Relaxed structures: La3Co2In4

In La3Co2In4, one In atom in 12 (next to 3 In and 6 La) was replaced by Zn or Hg. All runs used one cell of 27 atoms, in which the atoms and the lattice relaxed.

La3Co2In4 (P3), relaxed in r2SCAN:
{"group": "P3", "cell": {"a": 7.962, "c": 3.922}, "sites": [["Co", "1a", 0, 0, 0.0002], ["Co", "1b", "1/3", "2/3", 0.4998], ["In", "1c", "2/3", "1/3", 0.5001], ["In", "3d", 0.2384, 0.2331, 0.5001], ["La", "3d", 0.04, 0.4285, 0.9999]]}

La3Co2In4 (P3), relaxed in r2SCAN+SOC:
{"group": "P3", "cell": {"a": 7.959, "c": 3.923}, "sites": [["Co", "1a", 0, 0, 0.9998], ["Co", "1b", "1/3", "2/3", 0.5002], ["In", "1c", "2/3", "1/3", 0.4999], ["In", "3d", 0.2384, 0.0052, 0.4999], ["La", "3d", 0.0398, 0.6114, 0.0001]]}

Zn substituting for In (next to 3 In and 6 La) in La3Co2In4 (P3), 1 in 12, relaxed in r2SCAN:
{"group": "R3", "cell": {"a": 13.753, "c": 11.715}, "sites": [["Co", "9b", 0.0011, 0.3248, 0.6676], ["Co", "9b", 0.0346, 0.6796, 0.1662], ["In", "3a", 0, 0, 0.1453], ["In", "3a", 0, 0, 0.8565], ["In", "9b", 0.0676, 0.2486, 0.843], ["In", "9b", 0.0766, 0.2477, 0.4955], ["In", "9b", 0.0772, 0.4888, 0.8293], ["La", "9b", 0.167, 0.7297, 0.6698], ["La", "9b", 0.1818, 0.7227, 0.999], ["La", "9b", 0.1847, 0.7277, 0.3303], ["Zn", "3a", 0, 0, 0.4961]]}

Zn substituting for In (next to 3 In and 6 La) in La3Co2In4 (P3), 1 in 12, relaxed in PBEsol:
{"group": "R3", "cell": {"a": 13.493, "c": 11.672}, "sites": [["Co", "9b", 0.0108, 0.3419, 0.3339], ["Co", "9b", 0.0162, 0.6723, 0.1664], ["In", "3a", 0, 0, 0.1434], ["In", "3a", 0, 0, 0.8583], ["In", "9b", 0.0727, 0.25, 0.8435], ["In", "9b", 0.0764, 0.2459, 0.4964], ["In", "9b", 0.0772, 0.49, 0.8276], ["La", "9b", 0.1671, 0.7305, 0.669], ["La", "9b", 0.1821, 0.7222, 0.9975], ["La", "9b", 0.1859, 0.729, 0.3329], ["Zn", "3a", 0, 0, 0.4964]]}

Zn substituting for In (next to 3 In and 6 La) in La3Co2In4 (P3), 1 in 12, relaxed in r2SCAN+SOC:
{"group": "R3", "cell": {"a": 13.74, "c": 11.726}, "sites": [["Co", "9b", 0.0009, 0.325, 0.6676], ["Co", "9b", 0.0335, 0.679, 0.1662], ["In", "3a", 0, 0, 0.1455], ["In", "3a", 0, 0, 0.8562], ["In", "9b", 0.0679, 0.2488, 0.8428], ["In", "9b", 0.0768, 0.2479, 0.4956], ["In", "9b", 0.0772, 0.489, 0.8293], ["La", "9b", 0.1672, 0.7297, 0.6697], ["La", "9b", 0.1819, 0.7228, 0.999], ["La", "9b", 0.1848, 0.7278, 0.3305], ["Zn", "3a", 0, 0, 0.4963]]}

Hg substituting for In (next to 3 In and 6 La) in La3Co2In4 (P3), 1 in 12, relaxed in r2SCAN:
{"group": "R3", "cell": {"a": 13.847, "c": 11.676}, "sites": [["Co", "9b", 0.0028, 0.3282, 0.0008], ["Co", "9b", 0.0352, 0.6811, 0.4998], ["Hg", "3a", 0, 0, 0.8302], ["In", "3a", 0, 0, 0.1853], ["In", "3a", 0, 0, 0.4835], ["In", "9b", 0.0676, 0.2478, 0.1736], ["In", "9b", 0.0776, 0.2548, 0.4981], ["In", "9b", 0.0782, 0.2531, 0.8288], ["La", "9b", 0.1699, 0.729, 0.0035], ["La", "9b", 0.1798, 0.7249, 0.3328], ["La", "9b", 0.1811, 0.7262, 0.6629]]}

Hg substituting for In (next to 3 In and 6 La) in La3Co2In4 (P3), 1 in 12, relaxed in PBEsol:
{"group": "R3", "cell": {"a": 13.594, "c": 11.622}, "sites": [["Co", "9b", 0.0069, 0.3399, 0.667], ["Co", "9b", 0.0174, 0.6738, 0.4997], ["Hg", "3a", 0, 0, 0.831], ["In", "3a", 0, 0, 0.1868], ["In", "3a", 0, 0, 0.4818], ["In", "9b", 0.0724, 0.249, 0.174], ["In", "9b", 0.078, 0.2512, 0.83], ["In", "9b", 0.0786, 0.2545, 0.4965], ["La", "9b", 0.1696, 0.7296, 0.0027], ["La", "9b", 0.1801, 0.7244, 0.3314], ["La", "9b", 0.1824, 0.7278, 0.6656]]}

Hg substituting for In (next to 3 In and 6 La) in La3Co2In4 (P3), 1 in 12, relaxed in r2SCAN+SOC:
{"group": "R3", "cell": {"a": 13.825, "c": 11.689}, "sites": [["Co", "9b", 0.0018, 0.3274, 0.0007], ["Co", "9b", 0.0335, 0.6798, 0.4998], ["Hg", "3a", 0, 0, 0.8306], ["In", "3a", 0, 0, 0.1873], ["In", "3a", 0, 0, 0.4811], ["In", "9b", 0.068, 0.2481, 0.1741], ["In", "9b", 0.078, 0.2551, 0.4974], ["In", "9b", 0.0784, 0.2529, 0.8291], ["La", "9b", 0.169, 0.729, 0.0035], ["La", "9b", 0.1806, 0.7245, 0.3325], ["La", "9b", 0.182, 0.7268, 0.6633]]}
